Relaxed surfaces of RuCuGa2 (Fm-3m)

Miller indices refer to the conventional cell with roughly a = 6.0 Å. A slab's termination, or an adsorbate's site, needn't be the most stable one. Unless it was free, the lattice is the bulk crystal's, which may come from another functional.

A (110) slab (4 Cu, 8 Ga and 4 Ru atoms), relaxed in RPBE:
16
Lattice="4.3146 0 0 0 6.1017 0 0 0 20.8919" pbc="T T F"
Ga 2.157 1.483 7.033
Ga 2.157 4.618 7.033
Ru 0 0 7.323
Cu 0 3.051 7.251
Ga 0 1.525 9.341
Ga 0 4.576 9.341
Cu 2.157 0 9.376
Ru 2.157 3.051 9.457
Ru 0 0 11.435
Cu 0 3.051 11.515
Ga 2.157 1.525 11.551
Ga 2.157 4.576 11.551
Cu 2.157 0 13.641
Ru 2.157 3.051 13.569
Ga 0 1.568 13.859
Ga 0 4.534 13.859

A (110) slab with H added as an adsorbate (8 Cu, 16 Ga, 1 H and 8 Ru atoms), relaxed in RPBE with the first 16 atoms held:
33
Lattice="4.3146 6.1017 0 -4.3146 6.1017 0 0 0 20.8919" pbc="T T F"
Ga -2.157 4.618 5.783
Ga 2.157 4.618 5.783
Ga -2.157 7.585 5.783
Ga 2.157 7.585 5.783
Cu 0 3.051 6.001
Cu 0 9.153 6.001
Ru 0 0 6.073
Ru 0 6.102 6.073
Ga 0 1.525 8.091
Ga 0 4.576 8.091
Cu -2.157 6.102 8.126
Cu 2.157 6.102 8.126
Ga 0 7.627 8.091
Ga 0 10.678 8.091
Ru -2.157 3.051 8.207
Ru 2.157 3.051 8.207
Ru -0.007 6.101 10.201
Ru 4.308 6.103 10.201
Cu -0.039 3.051 10.253
Ga -2.164 4.632 10.263
Ga 2.153 4.565 10.273
Ga -2.161 7.638 10.273
Ga 2.151 7.571 10.263
Cu 0.03 9.153 10.252
Ru 2.147 3.051 12.289
Ru 2.143 9.153 12.302
Cu -2.173 6.131 12.353
Cu 2.142 6.072 12.353
Ga -0.006 1.581 12.577
Ga -0.006 4.521 12.577
Ga -0.02 7.676 12.573
Ga -0.02 10.629 12.573
H -2.141 3.051 13.92
